Relaxed structures: P63/mmc BN(0001) on Pna21 ZnCl2(010)

15 cells of BN(0001) on 2 of ZnCl2(010), with [7-2-50] along [101]; the film is strained by −2.1% and −3.2% in the plane and −1.6% along its normal. The learned potential PET-MAD placed the film on the substrate, for up to three pairs of terminations. DFT then relaxed up to 6 Å on each side of the interface, with the rest of the substrate held and the rest of the film rigid, and the same atoms of each slab alone.

The interface (90 B, 40 Cl, 90 N and 20 Zn atoms), relaxed in r2SCAN+rVV10:
240
Lattice="6.0558 6.3673 0 -6.0558 6.3673 0 0 0 50.4" pbc="T T F"
Cl -2.131 2.832 6.778
Cl -2.131 9.199 6.778
Cl -5.19 6.831 7.018
Cl 0.866 6.831 7.018
Zn -3.108 7.508 7.546
Zn 2.947 7.508 7.546
Zn 0.008 5.844 8.88
Cl -2.261 5.902 8.885
Cl 3.794 5.902 8.885
Zn 0.008 12.212 8.88
Cl 0.779 3.71 8.976
Cl 0.779 10.078 8.976
Cl -2.277 2.723 10.827
Zn 0.001 2.659 10.831
Cl -5.291 6.892 10.768
Cl 0.765 6.892 10.768
Zn 0.001 9.026 10.831
Cl -2.277 9.091 10.827
Cl 0.743 3.648 12.735
Zn -3.039 3.723 12.722
Zn 3.016 3.723 12.722
Cl -2.274 5.857 12.742
Cl 3.781 5.857 12.742
Cl 0.743 10.015 12.735
Cl -2.274 2.673 14.588
Cl -5.312 6.832 14.595
Cl 0.743 6.832 14.595
Zn -3.039 6.907 14.609
Zn 3.016 6.907 14.609
Cl -2.274 9.041 14.588
Cl 0.754 3.694 16.508
Zn -0.012 5.828 16.487
Cl -2.285 5.903 16.501
Cl 3.771 5.903 16.501
Cl 0.754 10.061 16.508
Zn -0.012 12.195 16.487
Zn -0.012 2.644 18.374
Cl -2.284 2.719 18.361
Cl -5.302 6.878 18.354
Cl 0.754 6.878 18.354
Zn -0.012 9.012 18.374
Cl -2.285 9.087 18.361
Cl 0.748 3.644 20.267
Zn -3.027 3.695 20.273
Zn 3.021 3.691 20.273
Cl -2.24 5.824 20.348
Cl 3.777 5.832 20.293
Cl 0.753 10.019 20.266
Cl -2.234 2.64 22.113
Cl -2.211 9.007 22.103
Cl -5.289 6.834 22.172
Zn -3.022 6.887 22.214
Cl 0.751 6.895 22.225
Zn 3.018 6.886 22.168
Zn -0.118 5.277 23.528
Zn -0.099 11.614 23.508
Cl 0.896 3.499 24.016
Cl 3.861 5.842 23.995
Cl -2.181 5.929 24.096
Cl 0.947 9.935 24.227
B 1.014 4.357 27.148
N 2.228 5.069 27.081
B 2.226 6.483 27.119
N 3.439 7.194 27.149
N -1.409 2.95 27.229
B 3.439 4.357 27.206
N -0.204 5.074 27.152
B 4.651 6.481 27.225
N 1.012 7.2 27.178
N -0.192 0.824 27.295
B -0.194 2.239 27.256
N 1.016 2.951 27.287
B -1.412 4.36 27.299
N 4.655 5.067 27.261
B -0.2 6.485 27.251
B 3.435 8.605 27.266
N -2.618 9.316 27.321
N -1.405 7.191 27.419
B -3.831 8.605 27.37
B -1.407 8.605 27.412
B 1.015 8.604 27.374
N 2.228 9.311 27.432
B -3.829 4.354 27.529
N -2.614 5.067 27.5
B -5.042 6.482 27.476
B -2.616 6.481 27.496
N -3.83 7.197 27.512
N -0.196 9.313 27.482
B -0.196 10.725 27.45
N 1.013 11.439 27.572
N 1.058 4.335 30.491
B 2.27 5.047 30.487
N 2.269 6.459 30.464
B 3.481 7.17 30.526
B -0.153 0.802 30.641
N -0.153 2.213 30.584
B -1.364 2.925 30.59
B 1.059 2.925 30.574
N -1.364 4.336 30.624
N 3.482 4.335 30.551
B -0.153 5.047 30.558
B 4.692 5.046 30.618
N -0.154 6.458 30.586
N 4.693 6.458 30.572
B 1.058 7.17 30.558
N 3.48 8.581 30.58
B -2.576 9.292 30.639
B -2.575 5.047 30.716
N -5 6.459 30.749
N -2.575 6.458 30.749
B -3.788 7.171 30.733
B -1.364 7.169 30.683
N -3.787 8.581 30.656
N -1.365 8.581 30.697
N 1.059 8.579 30.655
B -0.153 9.291 30.698
B 2.27 9.291 30.662
N -0.155 10.703 30.728
N -3.786 4.334 30.757
B 1.057 11.414 30.757
N -0.155 0.821 33.906
B -0.155 2.231 33.906
N -1.366 2.943 33.906
N 1.056 2.943 33.906
B -3.789 4.354 33.906
B -1.367 4.354 33.906
B 1.056 4.354 33.906
B 3.478 4.354 33.906
N -2.577 5.066 33.906
N -0.155 5.066 33.906
N 2.267 5.066 33.906
N 4.69 5.066 33.906
B -5 6.476 33.906
B -2.578 6.476 33.906
B -0.155 6.476 33.906
B 2.267 6.476 33.906
B 4.689 6.476 33.906
N -3.789 7.188 33.906
N -1.366 7.188 33.906
N 1.056 7.188 33.906
N 3.478 7.188 33.906
B -3.789 8.599 33.906
B -1.367 8.599 33.906
B 1.056 8.599 33.906
B 3.478 8.599 33.906
N -2.577 9.311 33.906
N -0.155 9.31 33.906
N 2.267 9.31 33.906
B -0.155 10.721 33.906
N 1.056 11.433 33.906
B -0.156 0.821 37.091
N -0.157 2.232 37.091
B -1.367 2.943 37.091
B 1.055 2.943 37.091
N -3.79 4.354 37.091
N -1.368 4.354 37.091
N 1.055 4.354 37.091
N 3.477 4.354 37.091
B -2.579 5.066 37.091
B -0.156 5.066 37.091
B 2.266 5.066 37.091
B 4.688 5.066 37.091
N -5.001 6.476 37.091
N -2.579 6.476 37.091
N -0.157 6.476 37.091
N 2.266 6.476 37.091
N 4.688 6.476 37.091
B -3.79 7.188 37.091
B -1.368 7.188 37.091
B 1.055 7.188 37.091
B 3.477 7.188 37.091
N -3.79 8.599 37.091
N -1.368 8.599 37.091
N 1.055 8.599 37.091
N 3.477 8.599 37.091
B -2.579 9.31 37.091
B -0.156 9.31 37.091
B 2.266 9.31 37.091
N -0.157 10.721 37.091
B 1.055 11.433 37.091
N -0.144 0.842 40.364
B -0.144 2.252 40.364
N -1.355 2.964 40.364
N 1.067 2.964 40.364
B -3.777 4.374 40.364
B -1.355 4.374 40.364
B 1.067 4.374 40.364
B 3.49 4.374 40.364
N -2.566 5.087 40.364
N -0.144 5.087 40.364
N 2.278 5.087 40.364
N 4.701 5.087 40.364
B -4.989 6.497 40.364
B -2.566 6.497 40.364
B -0.144 6.497 40.364
B 2.278 6.497 40.364
B 4.701 6.497 40.364
N -3.778 7.209 40.364
N -1.355 7.209 40.364
N 1.067 7.209 40.364
N 3.489 7.209 40.364
B -3.778 8.619 40.364
B -1.355 8.619 40.364
B 1.067 8.619 40.364
B 3.489 8.619 40.364
N -2.566 9.331 40.364
N -0.144 9.331 40.364
N 2.278 9.331 40.364
B -0.144 10.742 40.364
N 1.067 11.454 40.364
B -0.144 0.806 43.635
N -0.144 2.218 43.631
B -1.355 2.929 43.635
B 1.067 2.929 43.635
N -3.778 4.34 43.631
N -1.356 4.34 43.631
N 1.067 4.34 43.631
N 3.489 4.34 43.631
B -2.566 5.051 43.635
B -0.144 5.051 43.635
B 2.278 5.051 43.635
B 4.701 5.051 43.635
N -4.989 6.462 43.631
N -2.567 6.462 43.631
N -0.144 6.462 43.631
N 2.278 6.462 43.631
N 4.7 6.462 43.631
B -3.777 7.174 43.635
B -1.355 7.174 43.635
B 1.067 7.174 43.635
B 3.49 7.174 43.635
N -3.778 8.585 43.631
N -1.356 8.585 43.631
N 1.067 8.585 43.631
N 3.489 8.585 43.631
B -2.566 9.296 43.635
B -0.144 9.296 43.635
B 2.278 9.296 43.635
N -0.144 10.707 43.631
B 1.067 11.419 43.635

The strained slab of P63/mmc BN(0001) alone (90 B and 90 N atoms), relaxed in r2SCAN+rVV10:
180
Lattice="6.0558 6.3673 0 -6.0558 6.3673 0 0 0 30.24" pbc="T T F"
B -0.127 6.447 6.832
N 1.091 7.163 6.831
N -0.128 5.031 6.885
N -1.345 7.16 6.879
B 1.084 4.322 7.005
N 2.298 5.037 6.998
B 2.299 6.451 6.992
B -1.338 8.572 6.984
B 1.087 8.573 6.981
N -0.125 9.288 7.024
B -1.335 4.325 7.06
B 3.508 4.327 7.124
N -2.547 5.038 7.117
B -2.549 6.451 7.082
N -2.549 9.281 7.08
N 2.295 9.282 7.114
N -1.336 2.918 7.218
N 1.084 2.918 7.191
B -3.759 4.326 7.209
N 3.505 7.158 7.187
B -3.759 8.571 7.182
B 3.507 8.571 7.18
B -0.126 10.688 7.242
B -0.125 2.205 7.297
N 4.716 5.034 7.282
B 4.715 6.448 7.331
N -3.755 7.16 7.264
N 1.087 11.4 7.349
N -0.127 0.796 7.443
B -4.967 6.448 7.384
N -0.137 6.446 10.226
B -0.137 5.035 10.327
B -1.349 7.158 10.314
B 1.076 7.159 10.285
N -1.348 8.57 10.337
N 1.076 8.571 10.335
N -1.347 4.324 10.412
N 1.074 4.323 10.369
N 3.497 4.325 10.448
B -2.558 5.036 10.45
B 2.286 5.036 10.385
N -2.558 6.448 10.425
N 2.288 6.448 10.355
B -2.558 9.281 10.423
B -0.136 9.283 10.386
B 2.286 9.281 10.441
B -1.347 2.915 10.502
B 1.075 2.915 10.488
N -3.769 4.324 10.508
B 4.708 5.035 10.523
B -3.768 7.158 10.521
B 3.496 7.157 10.48
N -3.769 8.57 10.49
N 3.497 8.569 10.488
N -0.136 10.689 10.521
B -0.137 0.792 10.611
N -0.136 2.204 10.572
N -4.979 6.447 10.619
N 4.706 6.446 10.587
B 1.075 11.402 10.558
N -0.133 0.806 13.735
B -0.133 2.216 13.736
N -1.344 2.928 13.735
N 1.078 2.928 13.735
B -3.767 4.338 13.736
B -1.344 4.338 13.736
B 1.078 4.338 13.736
B 3.5 4.338 13.736
N -2.555 5.05 13.735
N -0.133 5.05 13.735
N 2.29 5.05 13.735
N 4.712 5.05 13.735
B -4.978 6.461 13.736
B -2.555 6.461 13.736
B -0.133 6.461 13.736
B 2.289 6.461 13.736
B 4.712 6.461 13.736
N -3.766 7.173 13.735
N -1.344 7.173 13.735
N 1.078 7.173 13.735
N 3.501 7.173 13.735
B -3.767 8.583 13.736
B -1.344 8.583 13.736
B 1.078 8.583 13.736
B 3.5 8.583 13.736
N -2.555 9.295 13.735
N -0.133 9.295 13.735
N 2.29 9.295 13.735
B -0.133 10.706 13.736
N 1.078 11.418 13.735
B -0.134 0.805 16.92
N -0.134 2.216 16.921
B -1.345 2.928 16.92
B 1.077 2.928 16.92
N -3.768 4.339 16.921
N -1.346 4.339 16.921
N 1.077 4.339 16.921
N 3.499 4.339 16.921
B -2.556 5.05 16.92
B -0.134 5.05 16.92
B 2.288 5.05 16.92
B 4.711 5.05 16.92
N -4.979 6.461 16.921
N -2.557 6.461 16.921
N -0.134 6.461 16.921
N 2.288 6.461 16.921
N 4.71 6.461 16.921
B -3.768 7.173 16.92
B -1.345 7.173 16.92
B 1.077 7.173 16.92
B 3.499 7.173 16.92
N -3.768 8.584 16.921
N -1.346 8.584 16.921
N 1.077 8.584 16.921
N 3.499 8.584 16.921
B -2.556 9.295 16.92
B -0.134 9.295 16.92
B 2.288 9.295 16.92
N -0.134 10.706 16.921
B 1.077 11.418 16.92
N -0.122 0.826 20.194
B -0.122 2.237 20.193
N -1.333 2.949 20.194
N 1.089 2.949 20.194
B -3.755 4.359 20.193
B -1.333 4.359 20.193
B 1.089 4.359 20.193
B 3.512 4.359 20.193
N -2.544 5.071 20.194
N -0.122 5.071 20.194
N 2.301 5.071 20.194
N 4.723 5.071 20.194
B -4.966 6.481 20.193
B -2.544 6.481 20.193
B -0.122 6.481 20.193
B 2.301 6.481 20.193
B 4.723 6.481 20.193
N -3.755 7.194 20.194
N -1.333 7.194 20.194
N 1.089 7.194 20.194
N 3.512 7.194 20.194
B -3.755 8.604 20.193
B -1.333 8.604 20.193
B 1.089 8.604 20.193
B 3.512 8.604 20.193
N -2.544 9.316 20.194
N -0.122 9.316 20.194
N 2.301 9.316 20.194
B -0.122 10.726 20.193
N 1.089 11.439 20.194
B -0.122 0.791 23.465
N -0.122 2.202 23.461
B -1.333 2.914 23.465
B 1.089 2.914 23.465
N -3.756 4.325 23.461
N -1.333 4.325 23.461
N 1.089 4.325 23.461
N 3.511 4.325 23.461
B -2.544 5.036 23.465
B -0.122 5.036 23.465
B 2.301 5.036 23.465
B 4.723 5.036 23.465
N -4.967 6.447 23.461
N -2.544 6.447 23.461
N -0.122 6.447 23.461
N 2.3 6.447 23.461
N 4.723 6.447 23.461
B -3.755 7.158 23.465
B -1.333 7.158 23.465
B 1.089 7.158 23.465
B 3.512 7.158 23.465
N -3.756 8.57 23.461
N -1.333 8.569 23.461
N 1.089 8.569 23.461
N 3.511 8.57 23.461
B -2.544 9.281 23.465
B -0.122 9.281 23.465
B 2.301 9.281 23.465
N -0.122 10.692 23.461
B 1.089 11.403 23.465

The interface (90 B, 40 Cl, 90 N and 20 Zn atoms), relaxed in r2SCAN+rVV10:
240
Lattice="6.0558 6.3673 0 -6.0558 6.3673 0 0 0 50.4" pbc="T T F"
Cl 0.786 3.21 6.606
Cl 0.786 9.578 6.606
Cl -2.35 5.823 7.129
Cl 3.706 5.823 7.129
Zn -3.478 3.917 7.446
Zn 2.578 3.917 7.446
Cl -2.231 2.721 8.914
Cl -2.231 9.088 8.914
Cl -5.292 6.768 8.989
Cl 0.764 6.768 8.989
Zn -3.014 6.984 8.983
Zn 3.042 6.984 8.983
Cl 0.75 3.685 10.932
Zn 0.004 5.832 10.909
Cl -2.27 5.943 10.874
Cl 3.786 5.943 10.874
Cl 0.75 10.053 10.932
Zn 0.004 12.199 10.909
Zn -0.012 2.644 12.806
Cl -2.284 2.719 12.792
Cl -5.302 6.878 12.785
Cl 0.754 6.878 12.785
Zn -0.012 9.012 12.806
Cl -2.285 9.087 12.792
Cl 0.743 3.648 14.698
Zn -3.039 3.723 14.684
Zn 3.016 3.723 14.684
Cl -2.274 5.857 14.705
Cl 3.781 5.857 14.705
Cl 0.743 10.015 14.698
Cl -2.274 2.673 16.55
Cl -5.312 6.832 16.558
Cl 0.743 6.832 16.558
Zn -3.039 6.907 16.571
Zn 3.016 6.907 16.571
Cl -2.274 9.041 16.55
Zn -0.012 5.828 18.45
Zn -0.012 12.195 18.45
Cl 0.754 3.694 18.47
Cl -2.285 5.903 18.463
Cl 3.771 5.903 18.463
Cl 0.754 10.061 18.47
Zn -0.017 2.647 20.344
Cl -5.312 6.874 20.321
Cl 0.737 6.871 20.327
Zn -0.012 9.016 20.342
Cl -2.29 2.788 20.372
Cl -2.288 9.093 20.382
Cl 0.718 3.646 22.235
Zn 2.988 3.805 22.235
Cl 3.779 5.91 22.224
Zn -3.051 3.829 22.254
Cl 0.737 9.972 22.256
Cl -2.217 5.91 22.45
Zn 2.613 7.113 23.734
Zn -3.527 7.175 23.796
Cl -2.354 2.651 24.088
Cl -2.402 9.073 24.133
Cl -5.531 6.639 24.158
Cl 0.774 6.423 24.498
N -3.485 6.503 27.111
N -2.275 4.37 27.234
B -3.492 5.08 27.178
B -4.704 7.208 27.275
N 1.351 10.733 27.273
N -1.068 2.248 27.419
N 1.358 2.252 27.37
B -2.281 2.958 27.377
B 0.144 2.962 27.436
B -1.067 5.081 27.415
N -5.908 6.493 27.43
B -2.277 7.206 27.354
B 0.144 11.448 27.42
B 2.564 2.964 27.514
N 0.142 4.372 27.549
N -1.071 6.493 27.49
B 4.991 7.205 27.5
N -2.283 8.612 27.503
N 2.563 8.614 27.496
B 1.351 9.328 27.462
N 3.777 6.497 27.634
N 0.143 8.617 27.606
B -1.07 9.326 27.568
N -1.066 10.74 27.571
N 2.562 4.368 27.691
B 1.348 5.085 27.701
B 3.777 5.082 27.655
B 0.139 7.203 27.654
B 2.56 7.209 27.676
N 1.349 6.497 27.815
N -3.49 5.12 30.592
B -3.487 6.533 30.645
B 0.144 0.166 30.711
N -2.28 2.998 30.717
B -2.278 4.409 30.672
N -4.7 7.245 30.655
N -2.277 7.244 30.732
B 1.354 10.777 30.688
N 0.142 11.489 30.733
B -1.068 2.287 30.75
B 1.355 2.287 30.762
N 0.144 2.999 30.77
B 0.143 4.41 30.832
N -1.068 5.121 30.756
B -1.067 6.532 30.801
N 4.988 7.242 30.782
B -2.279 8.653 30.824
B 2.566 8.654 30.805
N 1.355 9.368 30.785
B -1.067 10.778 30.846
N 2.565 2.997 30.852
B 2.565 4.408 30.925
N 1.352 5.119 30.95
N 3.778 5.121 30.925
B 1.354 6.532 30.938
B 3.778 6.533 30.883
N 0.142 7.244 30.909
N 2.567 7.246 30.921
B 0.144 8.655 30.856
N -1.068 9.366 30.865
N -1.071 2.266 34.076
N 1.351 2.266 34.076
B -2.282 2.978 34.077
B 0.14 2.978 34.077
B 2.562 2.978 34.077
N -2.282 4.389 34.076
N 0.14 4.389 34.076
N 2.563 4.389 34.076
B -3.494 5.101 34.077
B -1.071 5.101 34.077
B 1.351 5.101 34.077
B 3.773 5.101 34.077
N -5.916 6.511 34.076
N -3.493 6.511 34.076
N -1.071 6.511 34.076
N 1.351 6.511 34.076
N 3.774 6.511 34.076
B -4.705 7.223 34.077
B -2.282 7.223 34.077
B 0.14 7.223 34.077
B 2.562 7.223 34.077
B 4.985 7.223 34.077
N -2.282 8.634 34.076
N 0.14 8.634 34.076
N 2.563 8.634 34.076
B -1.071 9.346 34.077
B 1.351 9.346 34.077
N -1.071 10.756 34.076
N 1.351 10.756 34.076
B 0.14 11.468 34.077
B -1.072 2.267 37.261
B 1.35 2.267 37.261
N -2.284 2.978 37.262
N 0.139 2.978 37.262
N 2.561 2.978 37.262
B -2.283 4.389 37.261
B 0.139 4.389 37.261
B 2.561 4.389 37.261
N -3.495 5.101 37.262
N -1.073 5.101 37.262
N 1.35 5.101 37.262
N 3.772 5.101 37.262
B -5.917 6.511 37.261
B -3.495 6.511 37.261
B -1.072 6.511 37.261
B 1.35 6.511 37.261
B 3.772 6.511 37.261
N -4.706 7.223 37.262
N -2.284 7.223 37.262
N 0.139 7.223 37.262
N 2.561 7.223 37.262
N 4.983 7.223 37.262
B -2.283 8.634 37.261
B 0.139 8.634 37.261
B 2.561 8.634 37.261
N -1.073 9.345 37.262
N 1.35 9.345 37.262
B -1.072 10.756 37.261
B 1.35 10.756 37.261
N 0.139 11.468 37.262
N -1.06 2.246 40.535
N 1.362 2.245 40.535
B -2.271 2.958 40.534
B 0.151 2.958 40.534
B 2.574 2.958 40.534
N -2.271 4.368 40.535
N 0.151 4.368 40.535
N 2.574 4.368 40.535
B -3.482 5.08 40.534
B -1.06 5.08 40.534
B 1.362 5.08 40.534
B 3.785 5.08 40.534
N -5.905 6.49 40.535
N -3.482 6.49 40.535
N -1.06 6.49 40.535
N 1.362 6.49 40.535
N 3.785 6.49 40.535
B -4.693 7.203 40.534
B -2.271 7.203 40.534
B 0.151 7.203 40.534
B 2.574 7.203 40.534
B 4.996 7.203 40.534
N -2.271 8.613 40.535
N 0.151 8.613 40.535
N 2.573 8.613 40.535
B -1.06 9.325 40.534
B 1.363 9.325 40.534
N -1.06 10.735 40.535
N 1.362 10.735 40.535
B 0.151 11.448 40.534
B 0.151 0.158 43.805
B -1.06 2.281 43.805
B 1.362 2.281 43.805
N -2.271 2.992 43.802
N 0.151 2.992 43.802
N 2.573 2.992 43.802
B -2.271 4.403 43.805
B 0.151 4.403 43.805
B 2.574 4.403 43.805
N -3.483 5.115 43.802
N -1.06 5.115 43.802
N 1.362 5.114 43.802
N 3.784 5.115 43.802
B -3.482 6.526 43.805
B -1.06 6.526 43.805
B 1.362 6.526 43.805
B 3.785 6.526 43.805
N -4.694 7.237 43.802
N -2.271 7.237 43.802
N 0.151 7.237 43.802
N 2.573 7.237 43.802
N 4.996 7.237 43.802
B -2.271 8.648 43.805
B 0.151 8.648 43.805
B 2.574 8.648 43.805
N -1.06 9.359 43.802
N 1.362 9.359 43.802
B -1.06 10.771 43.805
B 1.362 10.771 43.805
N 0.151 11.482 43.802
